Relaxed crystal structures

Ca2Si2AsP3 (Cmm2), relaxed in r2SCAN:
{"group": "Cmm2", "cell": {"a": 7.588, "b": 7.68, "c": 6.695}, "sites": [["Ca", "4d", 0.2563, 0, 0.507], ["Si", "4e", 0, 0.2553, -0.0006], ["As", "2a", 0, 0, 0.2043], ["P", "2b", 0, 0.5, 0.1945], ["P", "4c", 0.25, 0.25, 0.8054]]}

LiCaP (P-6m2), relaxed in r2SCAN:
{"group": "P-6m2", "cell": {"a": 4.149, "c": 4}, "sites": [["Ca", "1a", 0, 0, 0], ["Li", "1f", "2/3", "1/3", 0.5], ["P", "1d", "1/3", "2/3", 0.5]]}
